Relaxed structures: P63/mmc Cr2AlC(0001) on Pnma SnS(100)

16 cells of Cr2AlC(0001) on 6 of SnS(100), with [10-10] along [012]; the film is strained by −0.9% and −4.0% in the plane and +1.1% along its normal. The learned potential PET-MAD placed the film on the substrate, for up to three pairs of terminations. DFT then relaxed up to 6 Å on each side of the interface, with the rest of the substrate held and the rest of the film rigid, and the same atoms of each slab alone.

The interface (32 Al, 32 C, 64 Cr, 48 S and 48 Sn atoms), relaxed in r2SCAN+rVV10:
224
Lattice="3.9622 8.8518 0 -7.9245 8.8518 0 0 0 48" pbc="T T F"
Sn -0.995 3.968 7.344
Sn -4.958 8.394 7.344
Sn -0.995 8.394 7.344
Sn 2.967 8.394 7.344
Sn -4.958 12.82 7.344
Sn -0.995 12.82 7.344
S 0.986 2.235 7.708
S -2.977 6.661 7.708
S 0.986 6.661 7.708
S -2.977 11.087 7.708
S 0.986 11.087 7.708
S -2.977 15.512 7.708
S -0.997 4.435 9.909
S -4.96 8.861 9.909
S -0.997 8.861 9.909
S 2.965 8.861 9.909
S -4.96 13.287 9.909
S -0.997 13.287 9.909
Sn -2.982 6.165 10.257
Sn 0.98 6.165 10.257
Sn -6.944 10.591 10.257
Sn -2.982 10.591 10.257
Sn 0.98 10.591 10.257
Sn -2.982 15.017 10.257
Sn -0.991 2.769 12.955
Sn -4.953 7.195 12.955
Sn -0.991 7.195 12.955
Sn 2.972 7.195 12.955
Sn -4.953 11.621 12.955
Sn -0.991 11.621 12.955
S -2.972 4.495 13.301
S 0.991 4.495 13.301
S -6.934 8.921 13.301
S -2.972 8.921 13.301
S 0.991 8.921 13.301
S -2.972 13.347 13.301
S -0.991 2.282 15.545
S -4.953 6.708 15.545
S -0.991 6.708 15.545
S 2.972 6.708 15.545
S -4.953 11.134 15.545
S -0.991 11.134 15.545
Sn -2.972 4.982 15.892
Sn 0.991 4.983 15.892
Sn -6.934 9.408 15.892
Sn -2.972 9.408 15.892
Sn 0.991 9.408 15.892
Sn -2.972 13.834 15.892
Sn -0.991 3.869 18.537
Sn -4.953 8.295 18.537
Sn -0.991 8.295 18.537
Sn 2.972 8.295 18.537
Sn -4.953 12.721 18.537
Sn -0.991 12.721 18.537
S -2.972 6.569 18.883
S 0.991 6.57 18.883
S -6.934 10.995 18.883
S -2.972 10.995 18.883
S 0.991 10.995 18.883
S -2.972 15.421 18.883
S -0.991 4.356 21.127
S -4.953 8.782 21.127
S -0.991 8.782 21.127
S 2.972 8.782 21.127
S -4.953 13.208 21.127
S -0.991 13.208 21.127
Sn -2.972 6.082 21.473
Sn 0.991 6.082 21.473
Sn -6.934 10.508 21.473
Sn -2.972 10.508 21.473
Sn 0.991 10.508 21.473
Sn -2.972 14.934 21.473
Sn -4.884 7.484 23.923
Sn -0.607 7.389 24.045
S -7.012 8.943 24.081
S -3.156 9.334 24.194
Sn 3.043 7.11 24.324
S 1.274 8.961 24.447
Sn -0.721 11.858 24.514
Sn 0.344 2.558 24.687
S -2.915 13.111 24.798
Sn -4.56 11.293 25
S -3.214 4.952 25.323
S 0.778 5.48 25.434
S -5.315 7.63 26.693
Sn -3.759 15.784 27.228
S -1.43 8.179 27.272
Sn -0.088 10.373 27.306
Sn -3.826 5.765 27.517
Sn 0.594 1.719 27.561
Sn 0.126 6.243 27.583
Sn -4.325 9.977 27.562
S 1.976 8.524 28.029
S -4.878 13.236 28.032
S -1.506 3.776 28.086
S -2.044 12.174 28.051
Cr -3.701 12.071 29.643
Cr -5.726 7.563 29.711
Cr -1.087 8.104 29.717
Cr 3.61 8.675 29.657
Cr -1.504 13.582 29.747
Cr -4.06 14.705 29.707
Cr -0.583 2.623 29.807
Cr -2.918 3.702 29.838
Cr 1.763 4.244 29.813
Cr -0.815 5.251 29.776
Cr 1.436 7.075 29.758
Cr 1.188 9.75 29.787
Cr -5.988 10.307 29.798
Cr -1.315 10.947 29.813
Cr -3.277 6.436 29.869
Cr -3.54 9.231 29.863
C -3.348 16.228 30.744
C 0.354 1.271 30.83
C -4.851 6.265 30.838
C -0.149 6.831 30.813
C -2.601 7.921 30.849
C -0.399 9.56 30.816
C -3.099 13.461 30.819
C -2.112 2.38 30.918
C 0.123 4.047 30.88
C -2.365 5.156 30.929
C 2.346 5.722 30.855
C 2.101 8.487 30.899
C -5.097 9.024 30.871
C -2.863 10.694 30.878
C -5.328 11.792 30.858
C -0.616 12.355 30.887
Cr 0.769 5.534 31.945
Cr 3.027 7.18 31.926
Cr 0.518 8.285 31.939
Cr -6.675 8.817 31.924
Cr -2.468 14.935 31.894
Cr 1.027 2.743 31.96
Cr -1.445 3.857 32.022
Cr -3.954 4.971 31.988
Cr -1.683 6.642 31.96
Cr -4.192 7.728 31.963
Cr -1.939 9.4 31.956
Cr 2.774 9.934 31.967
Cr -4.428 10.518 31.966
Cr 0.264 11.042 31.967
Cr -2.211 12.176 31.981
Cr -4.664 13.271 31.966
Al 1.665 4.21 34.049
Al 1.427 6.979 34.047
Al -5.768 7.519 34.045
Al -0.551 2.541 34.07
Al -3.047 3.651 34.064
Al -0.797 5.33 34.065
Al -3.278 6.425 34.062
Al -1.051 8.089 34.059
Al 3.653 8.627 34.054
Al -3.53 9.189 34.056
Al 1.172 9.738 34.057
Al -6.011 10.281 34.052
Al -1.308 10.85 34.06
Al -3.785 11.958 34.065
Al -1.566 13.627 34.058
Al -4.023 14.726 34.051
Cr 1.019 2.752 36.154
Cr -1.457 3.859 36.154
Cr -3.934 4.965 36.154
Cr 0.771 5.518 36.154
Cr -1.705 6.625 36.154
Cr 3 7.178 36.154
Cr -4.181 7.731 36.154
Cr 0.524 8.285 36.154
Cr -6.658 8.838 36.154
Cr -1.953 9.391 36.154
Cr 2.752 9.944 36.154
Cr -4.429 10.498 36.154
Cr 0.276 11.051 36.154
Cr -2.2 12.157 36.154
Cr -4.677 13.264 36.154
Cr -2.448 14.923 36.154
C 0.363 1.284 37.258
C -2.114 2.39 37.258
C 0.115 4.05 37.258
C -2.361 5.156 37.258
C 2.344 5.71 37.258
C -4.838 6.263 37.258
C -0.133 6.816 37.258
C -2.609 7.923 37.258
C 2.096 8.476 37.258
C -5.085 9.029 37.258
C -0.38 9.582 37.258
C -2.857 10.689 37.258
C -5.333 11.795 37.258
C -0.628 12.349 37.258
C -3.104 13.455 37.258
C -3.352 16.221 37.258
Cr -0.542 2.583 38.341
Cr -3.019 3.69 38.341
Cr 1.686 4.243 38.341
Cr -0.79 5.349 38.341
Cr -3.266 6.456 38.341
Cr 1.439 7.009 38.341
Cr -5.743 7.562 38.341
Cr -1.038 8.116 38.341
Cr 3.667 8.669 38.341
Cr -3.514 9.222 38.341
Cr 1.191 9.775 38.341
Cr -5.99 10.328 38.341
Cr -1.285 10.882 38.341
Cr -3.762 11.988 38.341
Cr -1.533 13.648 38.341
Cr -4.009 14.754 38.341
Al 1.022 2.766 40.522
Al -1.455 3.873 40.522
Al -3.931 4.979 40.522
Al 0.774 5.533 40.522
Al -1.702 6.639 40.522
Al 3.003 7.192 40.522
Al -4.179 7.745 40.522
Al 0.526 8.299 40.522
Al -6.655 8.852 40.522
Al -1.95 9.405 40.522
Al 2.755 9.958 40.522
Al -4.427 10.512 40.522
Al 0.279 11.065 40.522
Al -2.198 12.171 40.522
Al -4.674 13.278 40.522
Al -2.446 14.938 40.522

The strained slab of P63/mmc Cr2AlC(0001) alone (32 Al, 32 C and 64 Cr atoms), relaxed in r2SCAN+rVV10:
128
Lattice="3.9622 8.8518 0 -7.9245 8.8518 0 0 0 24" pbc="T T F"
Cr -0.562 2.586 6.661
Cr -3.038 3.692 6.661
Cr 1.667 4.245 6.661
Cr -0.81 5.352 6.661
Cr -3.286 6.458 6.661
Cr 1.419 7.012 6.661
Cr -5.762 7.565 6.661
Cr -1.057 8.118 6.661
Cr 3.648 8.671 6.661
Cr -3.534 9.225 6.661
Cr 1.172 9.778 6.661
Cr -6.01 10.331 6.661
Cr -1.305 10.884 6.661
Cr -3.781 11.991 6.661
Cr -1.552 13.65 6.661
Cr -4.029 14.757 6.661
C 0.344 1.289 7.702
C -2.132 2.396 7.702
C 0.096 4.056 7.702
C -2.38 5.162 7.702
C 2.325 5.715 7.702
C -4.856 6.268 7.702
C -0.151 6.822 7.702
C -2.627 7.928 7.702
C 2.078 8.481 7.702
C -5.104 9.035 7.702
C -0.399 9.588 7.702
C -2.875 10.694 7.702
C -5.351 11.801 7.702
C -0.646 12.354 7.702
C -3.123 13.46 7.702
C -3.37 16.227 7.702
Cr 1.005 2.765 8.821
Cr -1.471 3.872 8.821
Cr -3.948 4.978 8.821
Cr 0.757 5.531 8.821
Cr -1.719 6.638 8.821
Cr 2.986 7.191 8.821
Cr -4.196 7.744 8.821
Cr 0.51 8.298 8.821
Cr -6.672 8.851 8.821
Cr -1.967 9.404 8.821
Cr 2.738 9.957 8.821
Cr -4.443 10.511 8.821
Cr 0.262 11.064 8.821
Cr -2.214 12.17 8.821
Cr -4.691 13.277 8.821
Cr -2.462 14.936 8.821
Al -0.577 2.557 10.917
Al -3.053 3.663 10.917
Al 1.652 4.217 10.917
Al -0.824 5.323 10.917
Al -3.301 6.429 10.917
Al 1.404 6.983 10.917
Al -5.777 7.536 10.917
Al -1.072 8.089 10.917
Al 3.633 8.643 10.917
Al -3.548 9.196 10.917
Al 1.157 9.749 10.917
Al -6.025 10.302 10.917
Al -1.32 10.855 10.917
Al -3.796 11.962 10.917
Al -1.567 13.622 10.917
Al -4.044 14.728 10.917
Cr 1.001 2.759 13.012
Cr -1.475 3.865 13.012
Cr -3.952 4.972 13.012
Cr 0.753 5.525 13.012
Cr -1.723 6.631 13.012
Cr 2.982 7.185 13.012
Cr -4.199 7.738 13.012
Cr 0.506 8.291 13.012
Cr -6.676 8.844 13.012
Cr -1.97 9.398 13.012
Cr 2.735 9.951 13.012
Cr -4.447 10.504 13.012
Cr 0.258 11.057 13.012
Cr -2.218 12.164 13.012
Cr -4.695 13.27 13.012
Cr -2.466 14.93 13.012
C 0.345 1.29 14.117
C -2.132 2.397 14.117
C 0.097 4.057 14.117
C -2.379 5.163 14.117
C 2.326 5.716 14.117
C -4.856 6.269 14.117
C -0.151 6.823 14.117
C -2.627 7.929 14.117
C 2.078 8.482 14.117
C -5.103 9.036 14.117
C -0.398 9.589 14.117
C -2.875 10.695 14.117
C -5.351 11.802 14.117
C -0.646 12.355 14.117
C -3.122 13.462 14.117
C -3.37 16.228 14.117
Cr -0.56 2.59 15.199
Cr -3.037 3.696 15.199
Cr 1.669 4.249 15.199
Cr -0.808 5.356 15.199
Cr -3.284 6.462 15.199
Cr 1.421 7.016 15.199
Cr -5.761 7.569 15.199
Cr -1.056 8.122 15.199
Cr 3.65 8.675 15.199
Cr -3.532 9.229 15.199
Cr 1.173 9.782 15.199
Cr -6.008 10.335 15.199
Cr -1.303 10.888 15.199
Cr -3.78 11.995 15.199
Cr -1.551 13.654 15.199
Cr -4.027 14.761 15.199
Al 1.004 2.773 17.38
Al -1.473 3.879 17.38
Al -3.949 4.986 17.38
Al 0.756 5.539 17.38
Al -1.72 6.646 17.38
Al 2.985 7.199 17.38
Al -4.197 7.752 17.38
Al 0.508 8.305 17.38
Al -6.673 8.859 17.38
Al -1.968 9.412 17.38
Al 2.737 9.965 17.38
Al -4.444 10.518 17.38
Al 0.261 11.071 17.38
Al -2.216 12.178 17.38
Al -4.692 13.284 17.38
Al -2.463 14.944 17.38
